Relaxed crystal structures

LuCoC2 (Amm2), relaxed in PBE:
{"group": "Amm2", "cell": {"a": 3.454, "b": 4.476, "c": 5.937}, "sites": [["Lu", "2a", 0, 0, 0], ["Co", "2b", 0.5, 0, 0.3822], ["C", "4e", 0.5, 0.1542, 0.6935]]}

LuNiC2 (Amm2), relaxed in PBE:
{"group": "Amm2", "cell": {"a": 3.478, "b": 4.492, "c": 5.954}, "sites": [["Lu", "2a", 0, 0, 0], ["Ni", "2b", 0.5, 0, 0.3891], ["C", "4e", 0.5, 0.1532, 0.7002]]}

ScBeC2 (Amm2), relaxed in r2SCAN:
{"group": "Amm2", "cell": {"a": 3.292, "b": 4.234, "c": 5.594}, "sites": [["Sc", "2a", 0, 0, 0], ["Be", "2b", 0.5, 0, 0.3865], ["C", "4e", 0.5, 0.1655, 0.7008]]}

UNiC2 (Amm2), relaxed in r2SCAN:
{"group": "Amm2", "cell": {"a": 3.66, "b": 4.498, "c": 6.032}, "sites": [["U", "2a", 0, 0, 0], ["Ni", "2b", 0.5, 0, 0.4029], ["C", "4e", 0.5, 0.1583, 0.7072]]}
